Relaxed point defects in SnMgGa3P5 (C2221)

Each is one defect in a periodic cell, named by the atoms that it adds and removes. Nearby atoms may have rearranged, and its site needn't be the most stable one. Unless it was free, the lattice is the bulk crystal's, which may come from another functional.

One Sn vacancy (Ga24Mg8P40Sn7, charge -3, atomic moments summing to 0.5 μB), relaxed in r2SCAN:
79
Lattice="0 11.2089 0 0 5.6045 -11.1559 -14.0826 2.8022 5.5779" pbc="T T T"
P -3.03 9.778 -9.79
P -3.006 15.394 -9.744
Sn -1.446 5.732 -8.42
Ga -4.363 8.411 -8.361
Sn -1.485 11.211 -8.391
Ga -4.357 14.024 -8.386
Ga -6.994 16.801 -8.38
P -0.015 4.192 -6.989
P -8.339 6.974 -7.025
P -5.73 9.799 -6.975
P -8.393 12.596 -6.981
P -3.034 12.631 -6.98
P -5.699 15.385 -6.954
P -3.069 7.021 -6.941
P -11.067 9.53 -6.683
Ga -4.369 5.608 -5.562
Ga -7.08 8.408 -5.578
Mg -1.502 8.402 -5.576
Ga -9.721 11.12 -5.615
Ga -4.368 11.204 -5.598
Sn -12.552 14.008 -5.581
Ga -7.077 14.007 -5.577
Mg -1.488 14.008 -5.577
Ga -9.713 16.891 -5.552
P -11.056 7.267 -4.473
P -13.98 9.589 -4.332
P -3.036 4.179 -4.181
P -5.729 7.015 -4.185
P -3.069 9.791 -4.219
P -11.047 12.538 -4.179
P -5.697 12.63 -4.205
P -0.009 12.616 -4.168
P -8.397 15.419 -4.177
P -14.077 15.469 -4.218
P -8.348 9.837 -4.136
Mg -12.539 17.059 -3
Ga -9.755 8.368 -2.861
Mg -12.669 11.063 -2.894
Ga -7.049 5.595 -2.783
Sn -1.486 5.598 -2.77
Ga -4.363 8.404 -2.8
Ga -6.996 11.212 -2.781
Ga -9.77 14.015 -2.807
Ga -4.359 13.999 -2.771
Sn -1.447 11.078 -2.74
P -11.089 15.525 -1.488
P 0.001 4.142 -1.366
P -5.721 4.186 -1.381
P -8.397 7 -1.41
P -3.034 7.03 -1.372
P -11.051 9.802 -1.4
P -5.687 9.798 -1.366
P -14.054 12.575 -1.427
P -8.397 12.598 -1.421
P -3.009 12.625 -1.416
Mg -1.439 8.518 -0.108
Ga -9.732 5.598 0
Ga -4.363 5.601 -0.002
Sn -12.568 8.357 0.03
Ga -7.078 8.412 -0.007
Ga -9.744 11.203 0
Ga -4.295 11.204 -0.003
Ga -7.079 13.996 0.005
Sn -12.569 14.053 -0.035
Mg -1.435 2.681 0.105
P -8.396 4.198 1.408
P -5.716 7.019 1.378
P -14.046 9.837 1.427
P -8.396 9.811 1.417
P -11.053 12.609 1.395
P -5.684 12.613 1.362
P -11.089 6.889 1.485
Ga -7.05 5.61 2.779
Ga -9.767 8.393 2.806
Ga -9.757 2.832 2.862
Mg -12.671 11.354 2.899
Mg -12.537 5.353 3.002
P -11.045 9.873 4.173
P -13.987 12.825 4.333

One interstitial P atom (Ga24Mg8P41Sn8, charge +1), loosely relaxed in r2SCAN:
81
Lattice="0 11.2089 0 0 5.6045 -11.1559 -14.0826 2.8022 5.5779" pbc="T T T"
P -0.023 7.006 -9.797
P -0.299 12.57 -9.795
P -3.107 15.392 -9.753
P -3.059 9.818 -9.731
Sn -1.537 5.588 -8.388
Ga -4.379 8.394 -8.355
Ga -4.463 14.041 -8.361
Sn -1.752 11.321 -8.173
P -0.005 4.112 -7.062
P -8.37 7.034 -7.016
P -3.035 7.024 -6.967
P -5.705 9.791 -6.952
P -0.049 9.915 -6.966
P -8.345 12.584 -7.02
P -5.781 15.426 -6.97
P -3.214 12.744 -6.822
Ga -4.387 5.591 -5.623
Sn -12.574 8.387 -5.586
Ga -7.029 8.373 -5.589
Mg -1.502 8.436 -5.61
Ga -9.524 11.094 -5.594
Ga -7.086 14.013 -5.578
Mg -1.504 14.041 -5.558
Ga -9.621 16.876 -5.566
Ga -4.44 11.209 -5.513
Sn -11.762 13.921 -5.513
P -14.03 13.355 -4.984
P -0.031 6.974 -4.255
P -3.126 4.15 -4.229
P -11.065 6.937 -4.194
P -5.695 6.998 -4.228
P -3.053 9.791 -4.202
P -5.787 12.615 -4.171
P -8.313 9.732 -4.138
P -8.352 15.446 -4.15
P -10.657 12.413 -4.001
Sn -1.683 5.665 -2.897
Mg -12.676 11.362 -2.899
Mg -12.612 16.673 -2.896
Ga -7.004 5.632 -2.781
Ga -9.772 8.4 -2.789
Ga -4.418 8.429 -2.826
Sn -1.549 11.236 -2.789
Ga -4.446 14.01 -2.788
Ga -7.042 11.193 -2.75
Ga -9.568 14.043 -2.661
P -0.205 4.257 -1.476
P -11.12 9.888 -1.473
P -5.729 4.202 -1.356
P -8.407 6.995 -1.423
P -3.121 7.055 -1.422
P -5.722 9.782 -1.382
P -0.028 9.787 -1.413
P -3.126 12.616 -1.401
P -11.047 15.422 -1.403
P -8.333 12.578 -1.322
Sn -12.578 8.371 -0.081
Mg -1.636 8.479 -0.072
Mg -1.601 2.74 -0.018
Ga -7.051 2.808 0.048
Ga -9.709 5.597 -0.008
Ga -4.376 5.61 0.005
Ga -7.077 8.395 -0.036
Ga -9.76 11.197 -0.009
Ga -4.407 11.196 0.003
Sn -12.585 14.052 0.058
P -8.394 4.214 1.419
P -11.054 6.981 1.376
P -5.727 7.021 1.361
P -8.363 9.831 1.362
P -11.087 12.558 1.428
P -5.703 12.627 1.389
P -14.081 15.507 1.467
Ga -9.643 8.374 2.696
Ga -9.76 2.809 2.779
Ga -6.999 5.586 2.769
Mg -12.66 11.147 2.777
Ga -7.047 11.231 2.765
Mg -12.552 5.67 2.88
P -10.886 9.909 4.068
P -11.026 4.244 4.216

One interstitial P atom (Ga24Mg8P41Sn8, charge +3), loosely relaxed in r2SCAN:
81
Lattice="0 11.2089 0 0 5.6045 -11.1559 -14.0826 2.8022 5.5779" pbc="T T T"
P -0.03 7 -9.76
P -3.082 9.751 -9.844
P -3.057 15.359 -9.776
Sn -1.61 11.206 -8.467
Sn -1.547 5.585 -8.373
Ga -4.387 8.409 -8.393
Ga -4.387 13.99 -8.37
Ga -6.956 16.775 -8.378
Ga -7.007 11.307 -8.287
P -0.21 9.586 -7.161
P -3.085 7.008 -6.996
P -5.731 9.789 -6.979
P -8.41 12.641 -6.974
P -3.054 12.614 -6.993
P -0.019 4.199 -6.937
P -8.251 6.868 -6.858
P -5.696 15.372 -6.947
Ga -4.352 5.586 -5.586
Ga -4.369 11.212 -5.596
Sn -12.571 14.016 -5.642
Ga -7.055 14.013 -5.563
Mg -1.572 14.024 -5.592
Mg -1.608 8.325 -5.535
Sn -12.614 8.352 -5.514
Ga -7.007 8.413 -5.52
Ga -9.677 11.25 -5.53
Ga -9.712 16.768 -5.506
P -3.043 4.195 -4.175
P -5.659 7.006 -4.19
P -8.348 9.841 -4.177
P -3.086 9.77 -4.196
P -11.056 12.617 -4.197
P -5.694 12.624 -4.217
P -0.103 12.59 -4.184
P -11.034 6.951 -4.124
P -14.01 15.408 -4.125
P -8.373 15.408 -4.134
Mg -12.546 11.17 -2.862
Ga -6.973 5.58 -2.83
Sn -1.484 5.598 -2.779
Ga -4.347 8.381 -2.76
Ga -9.731 8.468 -2.835
Ga -6.948 11.18 -2.813
Sn -1.61 11.185 -2.756
Ga -9.67 13.935 -2.81
Ga -4.378 14.016 -2.795
Mg -12.56 16.822 -2.681
P -8.264 7.108 -1.536
P -8.33 12.555 -1.456
P -5.723 4.192 -1.389
P -3.004 7.022 -1.362
P -5.661 9.803 -1.373
P -0.017 9.79 -1.41
P -11.038 9.855 -1.406
P -3.057 12.664 -1.374
P -10.997 15.26 -1.226
Ga -9.618 6.023 -0.068
Ga -9.631 11.181 -0.063
Sn -13.039 13.846 -0.127
Ga -7.044 13.956 -0.057
Mg -1.462 2.819 -0.046
Ga -4.371 5.597 -0.037
Mg -1.465 8.385 0.045
Sn -12.61 8.474 -0.014
Ga -7.027 8.467 0.005
Ga -4.341 11.218 0.007
P -10.619 14.934 0.931
P -5.733 7 1.348
P -10.94 12.769 1.26
P -8.455 4.144 1.359
P -11.049 7.078 1.411
P -8.364 9.843 1.418
P -14.055 9.894 1.423
P -5.712 12.619 1.373
Mg -12.473 5.465 2.667
Ga -9.713 8.481 2.813
Mg -12.542 11.317 2.782
Ga -9.624 2.73 3.234
P -13.994 6.929 4.087
P -11.039 9.904 4.163
P -11.053 4.229 4.299

One interstitial P atom (Ga24Mg8P41Sn8, charge -1), loosely relaxed in r2SCAN:
81
Lattice="0 11.2089 0 0 5.6045 -11.1559 -14.0826 2.8022 5.5779" pbc="T T T"
P -3.087 9.763 -9.875
P -3.003 15.399 -9.782
Sn -1.595 11.228 -8.532
Sn -1.465 5.623 -8.382
Ga -4.366 8.412 -8.387
Ga -6.917 11.255 -8.36
Ga -4.348 14.023 -8.398
Ga -7 16.802 -8.323
P -0.262 9.671 -7.251
P -3.071 6.992 -6.992
P -8.35 12.608 -7.011
P -3.043 12.624 -7.039
P -5.677 15.377 -6.963
P -8.26 6.965 -6.869
P -5.65 9.809 -6.938
Sn -12.533 14.006 -5.702
Mg -1.638 14.111 -5.67
Ga -4.379 5.613 -5.586
Mg -1.551 8.336 -5.603
Ga -9.666 11.213 -5.595
Ga -4.287 11.202 -5.572
Ga -7.032 13.995 -5.601
Ga -9.699 16.793 -5.576
Sn -12.531 8.368 -5.518
Ga -6.99 8.43 -5.527
P -3.097 4.215 -4.19
P -5.655 7.037 -4.185
P -8.339 9.836 -4.164
P -14.011 9.861 -4.163
P -10.989 12.625 -4.235
P -5.658 12.614 -4.229
P -14.015 15.417 -4.233
P -8.332 15.417 -4.198
P -11.017 6.91 -4.102
P -3.006 9.79 -4.136
P -0.45 12.769 -4.064
Sn -1.434 5.516 -2.813
Ga -7.006 5.631 -2.828
Ga -9.705 8.432 -2.791
Ga -4.305 8.376 -2.768
Ga -6.922 11.183 -2.81
Mg -12.501 11.292 -2.776
Ga -9.605 13.962 -2.835
Ga -4.4 14.032 -2.786
Mg -12.511 16.642 -2.671
Sn -1.694 11.301 -2.581
P -8.29 7.07 -1.453
P -8.264 12.571 -1.455
P -5.743 4.217 -1.412
P -14.042 6.959 -1.422
P -2.951 6.988 -1.396
P -5.629 9.795 -1.368
P -11.002 9.867 -1.389
P -10.776 15.373 -1.334
P -3.162 12.737 -1.227
Ga -4.359 5.6 -0.07
Ga -7.046 2.819 0.007
Mg -1.402 2.85 -0.029
Ga -9.53 5.684 -0.022
Sn -12.524 8.381 -0.007
Ga -6.994 8.424 -0.014
Mg -1.443 8.42 -0.017
Ga -9.549 11.175 -0.038
Ga -4.394 11.23 0.078
P -11.49 14.474 0.496
Sn -13.704 13.39 0.553
P -5.646 7.035 1.334
P -10.969 6.963 1.368
P -14.054 9.789 1.365
P -8.302 9.799 1.418
P -5.746 12.623 1.419
P -10.63 12.68 1.399
P -8.265 4.267 1.452
Mg -12.421 5.245 2.48
Mg -12.568 11.438 2.566
Ga -9.711 8.429 2.775
Ga -9.478 2.809 2.923
P -13.905 6.844 4.023
P -11.056 9.935 4.066
P -10.968 4.165 4.213
P -14.063 12.652 4.179

One interstitial P atom (Ga24Mg8P41Sn8, charge -3), loosely relaxed in r2SCAN:
81
Lattice="0 11.2089 0 0 5.6045 -11.1559 -14.0826 2.8022 5.5779" pbc="T T T"
P -3.14 9.937 -9.822
P -2.961 15.434 -9.725
Ga -4.263 8.455 -8.351
Sn -1.483 11.319 -8.38
Ga -4.343 14.054 -8.364
Ga -6.949 16.832 -8.353
Sn -1.413 5.685 -8.308
Ga -6.944 11.224 -8.343
P -0.71 9.075 -7.931
P -8.335 7.002 -7.012
P -2.968 7.079 -6.856
P -5.643 9.81 -6.927
P -8.324 12.586 -6.948
P -3.038 12.71 -6.948
P -5.676 15.41 -6.933
Ga -4.332 5.631 -5.579
Sn -12.516 8.339 -5.556
Ga -7.036 8.424 -5.583
Mg -1.183 8.54 -5.568
Ga -4.275 11.222 -5.568
Ga -9.637 16.77 -5.617
Ga -9.678 11.206 -5.525
Sn -12.532 14.017 -5.549
Ga -6.995 13.996 -5.548
Mg -1.533 14.107 -5.524
P -10.923 6.929 -4.216
P -5.677 7.047 -4.207
P -2.901 9.823 -4.203
P -5.63 12.603 -4.169
P -8.325 15.405 -4.17
P -14.013 15.518 -4.24
P -3.094 4.195 -4.135
P 0 6.88 -4.127
P -8.323 9.821 -4.139
P -11.001 12.594 -4.116
P -13.827 9.839 -4.04
P -0.055 12.862 -4.029
Ga -6.983 5.604 -2.817
Ga -9.649 8.35 -2.798
Ga -4.279 8.429 -2.831
Ga -6.949 11.202 -2.769
Mg -12.441 16.808 -2.792
Sn -1.492 5.495 -2.711
Sn -1.456 11.31 -2.742
Ga -9.696 14.043 -2.733
Ga -4.324 13.988 -2.712
Mg -12.396 11.428 -2.383
P -5.726 4.183 -1.405
P -14.016 6.953 -1.389
P -8.285 6.994 -1.406
P -3.019 7.032 -1.394
P -10.897 9.739 -1.369
P -5.602 9.809 -1.371
P -8.312 12.577 -1.401
P -10.941 15.474 -1.332
P -2.929 12.716 -1.249
Sn -13.33 14.6 -0.642
Ga -4.421 5.625 -0.063
Ga -7.029 2.798 0.026
Ga -9.621 5.622 0.009
Sn -12.503 8.367 0.023
Ga -6.978 8.416 -0.007
Mg -1.473 8.454 -0.044
Ga -9.569 11.131 0.038
Ga -4.277 11.245 0.033
P -12.644 12.354 0.063
Mg -1.403 2.863 0.377
P -8.306 4.237 1.441
P -10.953 6.967 1.437
P -5.668 7.047 1.379
P -8.252 9.785 1.444
P -10.875 12.48 1.4
P -5.638 12.642 1.408
Mg -12.538 11.195 2.672
Ga -9.706 2.827 2.768
Ga -9.653 8.407 2.812
Mg -12.48 5.633 2.88
P -14.019 12.581 4.105
P -10.977 4.203 4.221
P -11.015 9.827 4.151
P -14.055 6.915 4.317

One interstitial P atom (Ga24Mg8P41Sn8, charge +2, atomic moments summing to 0.5 μB), relaxed in r2SCAN:
81
Lattice="0 11.2089 0 0 5.6045 -11.1559 -14.0826 2.8022 5.5779" pbc="T T T"
P -0.029 7.001 -9.759
P -3.085 9.753 -9.847
P -3.056 15.366 -9.768
Sn -1.616 11.206 -8.467
Sn -1.545 5.592 -8.361
Ga -4.394 8.413 -8.392
Ga -4.395 13.99 -8.373
Ga -6.967 16.789 -8.361
Ga -7.04 11.278 -8.308
P -0.238 9.587 -7.159
P -3.099 7.007 -6.992
P -5.733 9.792 -6.975
P -8.416 12.638 -6.977
P -3.059 12.62 -6.995
P -0.014 4.204 -6.934
P -5.699 15.371 -6.947
P -8.254 6.874 -6.832
Ga -4.361 5.587 -5.582
Ga -4.372 11.212 -5.597
Sn -12.564 14.006 -5.642
Ga -7.062 14.014 -5.566
Mg -1.566 14.021 -5.591
Mg -1.62 8.328 -5.534
Sn -12.603 8.357 -5.514
Ga -7.009 8.417 -5.514
Ga -9.688 11.246 -5.533
Ga -9.714 16.772 -5.492
P -3.047 4.191 -4.178
P -5.658 7.014 -4.186
P -8.349 9.849 -4.174
P -3.091 9.775 -4.186
P -11.049 12.617 -4.184
P -5.697 12.626 -4.217
P -0.108 12.574 -4.207
P -11.043 6.948 -4.107
P -14.03 15.4 -4.146
P -8.366 15.411 -4.13
Ga -6.983 5.604 -2.819
Sn -1.478 5.587 -2.782
Ga -4.347 8.381 -2.753
Ga -9.736 8.48 -2.83
Mg -12.56 11.184 -2.849
Ga -6.957 11.189 -2.804
Sn -1.602 11.195 -2.761
Ga -9.674 13.959 -2.799
Ga -4.384 14.019 -2.793
Mg -12.575 16.794 -2.678
P -8.266 7.141 -1.531
P -5.729 4.198 -1.391
P -3.003 7.012 -1.361
P -5.656 9.811 -1.369
P -0.023 9.797 -1.4
P -11.037 9.875 -1.398
P -8.335 12.561 -1.448
P -3.055 12.669 -1.373
P -10.965 15.32 -1.257
Mg -1.452 2.828 -0.052
Ga -9.611 5.985 -0.1
Sn -12.991 13.827 -0.143
Ga -7.045 13.962 -0.052
Ga -4.381 5.598 -0.033
Mg -1.474 8.39 0.041
Sn -12.595 8.477 -0.003
Ga -7.022 8.473 0.008
Ga -9.635 11.197 -0.034
Ga -4.337 11.226 0.012
P -10.568 14.873 0.873
P -8.451 4.138 1.347
P -10.93 12.729 1.315
P -5.741 6.999 1.354
P -11.028 7.08 1.396
P -8.356 9.845 1.425
P -14.067 9.894 1.421
P -5.715 12.619 1.377
Mg -12.435 5.422 2.621
Ga -9.721 8.483 2.81
Mg -12.551 11.32 2.78
Ga -9.62 2.701 3.194
P -13.971 6.91 4.065
P -11.04 9.908 4.17
P -11.036 4.211 4.297

One interstitial P atom (Ga24Mg8P41Sn8, charge -2, atomic moments summing to 0.5 μB), loosely relaxed in r2SCAN:
81
Lattice="0 11.2089 0 0 5.6045 -11.1559 -14.0826 2.8022 5.5779" pbc="T T T"
P -3.142 9.75 -9.91
P -2.962 15.441 -9.748
Sn -1.724 11.318 -8.638
Ga -6.945 11.23 -8.363
Ga -4.356 14.079 -8.381
Sn -1.417 5.684 -8.327
Ga -4.333 8.404 -8.35
Ga -6.975 16.81 -8.34
P -0.389 9.829 -7.345
P -8.32 6.996 -6.974
P -8.322 12.594 -6.967
P -3.056 12.682 -7.019
P -2.966 7.09 -6.903
P -5.657 9.802 -6.943
P -5.658 15.43 -6.94
Ga -4.315 5.645 -5.573
Ga -7.024 8.413 -5.569
Ga -4.289 11.211 -5.593
Ga -7.001 14.012 -5.58
Mg -1.547 14.083 -5.615
Ga -9.696 16.795 -5.621
Sn -12.512 8.474 -5.504
Mg -1.309 8.494 -5.518
Ga -9.656 11.222 -5.526
Sn -12.537 13.984 -5.528
P -3.088 4.168 -4.181
P -10.988 6.962 -4.19
P -5.668 7.036 -4.202
P -2.964 9.806 -4.177
P -5.653 12.596 -4.206
P -8.341 15.415 -4.21
P -14.057 15.498 -4.239
P -8.323 9.811 -4.145
P -11.004 12.562 -4.097
P -0.138 12.843 -4.064
P -13.878 9.961 -3.982
Sn -1.484 5.478 -2.77
Ga -7.004 5.593 -2.839
Ga -9.656 8.355 -2.79
Ga -4.305 8.407 -2.803
Ga -6.946 11.187 -2.78
Sn -1.492 11.281 -2.753
Ga -9.658 14.018 -2.771
Ga -4.364 13.989 -2.767
Mg -12.495 16.789 -2.776
Mg -12.408 11.432 -2.326
P -5.737 4.177 -1.428
P -14.019 6.987 -1.391
P -8.289 6.98 -1.422
P -2.991 7.003 -1.407
P -10.88 9.758 -1.353
P -5.62 9.788 -1.364
P -8.302 12.565 -1.409
P -10.903 15.467 -1.414
P -3.015 12.668 -1.321
Sn -13.176 14.487 -0.508
Ga -4.395 5.589 -0.098
Mg -1.463 8.468 -0.066
Ga -7.037 2.794 0.012
Ga -9.627 5.611 -0.013
Sn -12.498 8.399 0.029
Ga -6.966 8.365 -0.014
Ga -9.486 11.091 0.049
Ga -4.313 11.228 0.031
Mg -1.405 2.754 0.12
P -12.43 12.333 0.329
P -8.302 4.245 1.425
P -10.962 6.958 1.409
P -5.627 7.012 1.36
P -5.68 12.614 1.403
P -14.075 9.728 1.461
P -8.218 9.716 1.456
P -10.664 12.351 1.593
Mg -12.573 11.249 2.745
Ga -9.64 2.846 2.814
Mg -12.489 5.594 2.803
Ga -9.679 8.398 2.811
P -10.963 4.246 4.209
P -14.026 6.914 4.245
P -11.056 9.81 4.165
P -14.01 12.684 4.188

One interstitial Mg atom (Ga24Mg9P40Sn8, charge +1, atomic moments summing to 0.5 μB), relaxed in r2SCAN:
81
Lattice="0 11.2089 0 0 5.6045 -11.1559 -14.0826 2.8022 5.5779" pbc="T T T"
P -3.013 9.794 -9.708
P -0.058 12.569 -9.727
P -3.089 15.4 -9.734
Sn -1.516 5.59 -8.354
Ga -7.017 11.19 -8.365
Ga -4.409 8.365 -8.341
Ga -4.433 14.023 -8.342
Sn -1.59 11.313 -8.106
P -8.351 7.02 -6.996
P -3.039 7.028 -6.961
P -8.36 12.587 -7.009
P -5.754 15.413 -6.953
P -5.695 9.797 -6.95
P -3.199 12.7 -6.816
Sn -12.385 14.121 -5.655
Ga -4.389 5.605 -5.606
Sn -12.527 8.401 -5.584
Ga -7.051 8.413 -5.576
Mg -1.506 8.41 -5.579
Ga -9.667 11.203 -5.578
Ga -7.09 14.008 -5.575
Mg -1.504 14.009 -5.571
Ga -9.65 16.825 -5.603
Ga -4.432 11.203 -5.498
P -3.102 4.144 -4.235
P -11.024 6.95 -4.198
P -5.697 7.013 -4.2
P -14.044 9.793 -4.155
P -8.362 9.811 -4.162
P -3.039 9.779 -4.187
P -11.005 12.582 -4.209
P -5.769 12.619 -4.164
P -8.372 15.431 -4.164
Sn -1.521 5.58 -2.978
Ga -7.025 5.611 -2.792
Ga -9.722 8.397 -2.806
Ga -4.394 8.437 -2.807
Ga -7.048 11.205 -2.757
Sn -1.508 11.219 -2.802
Mg -12.564 11.257 -2.806
Ga -9.718 14.01 -2.796
Ga -4.414 14 -2.785
Mg -12.574 16.8 -2.822
P -5.731 4.182 -1.377
P -0.038 4.198 -1.401
P -14.08 6.957 -1.408
P -8.382 6.99 -1.421
P -3.006 7.01 -1.397
P -11.029 9.846 -1.433
P -5.701 9.79 -1.379
P -14.074 12.598 -1.363
P -8.396 12.6 -1.403
P -3.073 12.616 -1.407
P -11.041 15.436 -1.418
Sn -12.533 8.394 -0.05
Mg -1.508 2.644 0.014
Ga -9.704 5.594 -0.011
Ga -4.442 5.587 0.017
Mg -1.491 5.587 0.036
Ga -7.057 8.397 -0.034
Mg -1.494 8.55 0.044
Ga -9.704 11.201 -0.001
Ga -4.379 11.209 0.003
Sn -12.54 14.019 0.017
Ga -7.093 14.009 0.006
P -14.041 9.831 1.349
P -8.383 4.216 1.413
P -11.033 6.977 1.384
P -5.724 7.02 1.38
P -8.331 9.821 1.362
P -11.029 12.581 1.403
P -5.718 12.627 1.365
P -14.07 15.45 1.4
Ga -9.642 8.39 2.713
Ga -9.72 2.804 2.793
Mg -12.552 5.605 2.797
Mg -12.548 11.197 2.789
Ga -7.033 11.218 2.78
P -10.871 9.881 4.041
P -11.02 4.242 4.183
P -14.06 12.603 4.165

One interstitial Ga atom (Ga25Mg8P40Sn8, charge +3), relaxed in r2SCAN:
81
Lattice="0 11.2089 0 0 5.6045 -11.1559 -14.0826 2.8022 5.5779" pbc="T T T"
P -2.989 9.869 -9.754
P -0.079 12.514 -9.81
P -3.077 15.392 -9.752
Sn -1.51 5.589 -8.375
Ga -7.029 11.2 -8.369
Ga -4.419 14.027 -8.365
Ga -7.031 16.816 -8.368
Ga -4.441 8.31 -8.327
Sn -1.533 11.207 -8.097
P -0.002 4.157 -6.999
P -8.355 7.01 -6.992
P -3.025 7.022 -6.972
P -5.684 9.801 -6.97
P -8.363 12.599 -6.996
P -5.733 15.409 -6.955
P -3.105 12.687 -6.907
Ga -4.385 5.608 -5.606
Sn -12.523 8.409 -5.58
Ga -7.05 8.41 -5.578
Mg -1.517 8.408 -5.578
Ga -9.65 11.194 -5.585
Sn -12.353 14.011 -5.58
Ga -7.075 14.014 -5.575
Mg -1.489 14.01 -5.578
Ga -9.653 16.828 -5.577
Ga -4.382 11.205 -5.547
P -3.103 4.127 -4.252
P -11.022 6.965 -4.197
P -5.691 7.012 -4.191
P -14.043 9.807 -4.159
P -8.353 9.81 -4.165
P -3.027 9.789 -4.183
P -5.729 12.617 -4.201
P 0 12.656 -4.159
P -8.369 15.425 -4.161
P -10.978 12.544 -4.147
Sn -1.531 5.613 -3.068
Ga -7.035 5.614 -2.787
Ga -9.713 8.399 -2.802
Ga -4.445 8.501 -2.831
Mg -12.557 11.213 -2.776
Ga -7.031 11.214 -2.785
Sn -1.51 11.225 -2.784
Ga -9.702 14.027 -2.767
Ga -4.415 14 -2.791
Mg -12.565 16.835 -2.822
P -5.745 4.168 -1.388
P -0.081 4.302 -1.354
P -8.39 6.991 -1.414
P -2.988 6.953 -1.412
P -11.009 9.838 -1.42
P -5.724 9.803 -1.354
P -8.381 12.595 -1.408
P -3.072 12.633 -1.406
P -11.059 15.445 -1.416
P -14.024 12.583 -1.316
Sn -12.515 8.377 -0.066
Mg -1.517 2.648 0.028
Ga -9.713 5.603 0
Ga -4.51 5.606 -0.007
Ga -1.538 5.606 -0.005
Ga -7.103 8.408 -0.008
Mg -1.519 8.565 -0.027
Ga -9.698 11.208 0.002
Ga -4.368 11.211 -0.003
Ga -7.101 14.009 0.008
Sn -12.517 14.043 0.063
P -14.015 9.84 1.311
P -8.385 4.219 1.412
P -11.06 6.973 1.413
P -5.74 7.041 1.382
P -8.377 9.826 1.411
P -11.013 12.582 1.417
P -5.722 12.616 1.352
Ga -9.712 2.811 2.799
Mg -12.566 5.584 2.82
Ga -9.698 8.387 2.767
Mg -12.556 11.207 2.778
P -10.975 9.87 4.141
P -11.021 4.246 4.192
P -14.046 12.613 4.158

One interstitial Sn atom (Ga24Mg8P40Sn9, charge +4), loosely relaxed in r2SCAN:
81
Lattice="0 11.2089 0 0 5.6045 -11.1559 -14.0826 2.8022 5.5779" pbc="T T T"
P -0.02 6.957 -9.744
P -3.098 9.802 -9.736
P -3.031 15.447 -9.691
Ga -4.437 8.432 -8.358
Sn -1.519 11.197 -8.361
Ga -7.045 16.811 -8.363
Ga -4.51 13.863 -8.26
Sn -1.533 5.611 -8.02
P -8.372 7.001 -6.99
P -5.751 9.806 -6.951
P -0.014 9.773 -6.981
P -8.354 12.613 -6.99
P -3.036 12.62 -6.95
P -5.702 15.42 -6.957
P -3.128 7.101 -6.894
Sn -12.297 8.41 -5.576
Ga -7.093 8.417 -5.569
Mg -1.496 8.409 -5.574
Ga -9.648 11.231 -5.57
Ga -4.406 11.208 -5.603
Sn -12.52 14.02 -5.576
Ga -7.065 14.02 -5.577
Mg -1.536 14.016 -5.567
Ga -9.647 16.802 -5.578
Ga -4.405 5.62 -5.542
P -3.13 9.719 -4.258
P -3.04 4.207 -4.194
P -5.749 7.024 -4.196
P -0.011 7.052 -4.166
P -8.378 9.826 -4.153
P -11.009 12.586 -4.199
P -5.704 12.622 -4.194
P -8.349 15.425 -4.161
P -10.968 6.935 -4.13
P -14.039 15.402 -4.141
Sn -1.529 11.21 -3.141
Ga -4.514 14.178 -2.884
Ga -7.045 5.627 -2.781
Sn -1.518 5.63 -2.784
Ga -9.702 8.429 -2.755
Ga -4.433 8.395 -2.785
Ga -7.046 11.227 -2.788
Mg -12.508 11.297 -2.763
Ga -9.71 14.021 -2.801
Mg -12.558 16.82 -2.771
P -3.029 12.586 -1.46
P -8.386 7 -1.398
P -3.091 7.028 -1.408
P -11.056 9.838 -1.397
P -5.767 9.77 -1.391
P -0.027 9.863 -1.402
P -8.394 12.603 -1.418
P -11.007 15.454 -1.42
P -5.745 4.216 -1.347
P -14.021 6.966 -1.296
Sn -12.51 13.995 -0.07
Mg -1.525 3.036 -0.019
Ga -9.704 5.614 0.007
Ga -4.38 5.612 0.002
Mg -1.522 8.192 0.039
Ga -7.115 8.413 0.021
Ga -9.709 11.218 0.002
Ga -4.588 11.217 0.004
Sn -1.551 11.219 0
Ga -7.121 14.022 -0.009
Sn -12.516 8.433 0.074
P -14.009 15.462 1.303
P -8.387 4.227 1.41
P -11.012 6.981 1.43
P -5.737 7.011 1.355
P -8.394 9.832 1.42
P -11.053 12.595 1.405
P -5.765 12.664 1.395
Ga -9.696 2.788 2.769
Mg -12.555 5.607 2.784
Ga -7.042 5.603 2.788
Ga -9.708 8.413 2.809
Mg -12.507 11.138 2.767
P -10.964 4.281 4.137
P -14.042 7.024 4.15
P -11.009 9.848 4.202
